Relaxed crystal structures

NaAgO2 (Cmcm), relaxed in r2SCAN+rVV10:
{"group": "Cmcm", "cell": {"a": 3.42, "b": 11.295, "c": 5.763}, "sites": [["Na", "4c", 0, 0.7181, 0.25], ["Ag", "4c", 0, -0.004, 0.25], ["O", "8f", 0, 0.1221, 0.0084]]}

Ag2B4O7 (P-6), relaxed in r2SCAN+rVV10:
{"group": "P-6", "cell": {"a": 4.452, "c": 7.44}, "sites": [["Ag", "1e", "2/3", "1/3", 0], ["Ag", "1f", "2/3", "1/3", 0.5], ["B", "2g", 0, 0, 0.1945], ["B", "2h", "1/3", "2/3", 0.2581], ["O", "1a", 0, 0, 0], ["O", "6l", 0.283, 0.3364, 0.2614]]}

AgB3O5 (C2), relaxed in r2SCAN+rVV10:
{"group": "C2", "cell": {"a": 7.79, "b": 4.449, "c": 10.253, "beta": 99.22}, "sites": [["Ag", "4c", 0.016, 0.386, 0.1917], ["B", "4c", 0.7091, 0.3936, 0.3224], ["B", "4c", 0.3895, 0.3917, 0.3597], ["B", "4c", 0.7202, 0.3265, 0.0573], ["O", "4c", 0.647, 0.4221, 0.1605], ["O", "4c", 0.7283, 0.0151, 0.0371], ["O", "4c", 0.5574, 0.4958, 0.3715], ["O", "4c", 0.8586, 0.5873, 0.3495], ["O", "4c", 0.7506, 0.0837, 0.3478]]}

Ag2B4O7 (C2), relaxed in r2SCAN+rVV10:
{"group": "C2", "cell": {"a": 4.469, "b": 7.699, "c": 7.398, "beta": 91.99}, "sites": [["Ag", "2a", 0, 0, 0], ["Ag", "2b", 0, 0.0077, 0.5], ["B", "4c", 0.0004, 0.34, 0.1933], ["B", "4c", 0, 0.6811, 0.7431], ["O", "2a", 0, 0.3053, 0], ["O", "4c", 0.1106, 0.5172, 0.2356], ["O", "4c", 0.1946, 0.8201, 0.2605], ["O", "4c", 0.2019, 0.2118, 0.2845]]}

KAgO2 (P21/c), relaxed in r2SCAN+rVV10:
{"group": "P2_1/c", "cell": {"a": 5.958, "b": 3.655, "c": 5.553, "beta": 101.22}, "sites": [["Ag", "2a", 0, 0, 0], ["K", "2d", 0.5, 0, 0.5], ["O", "4e", 0.1793, 0.367, 0.2388]]}
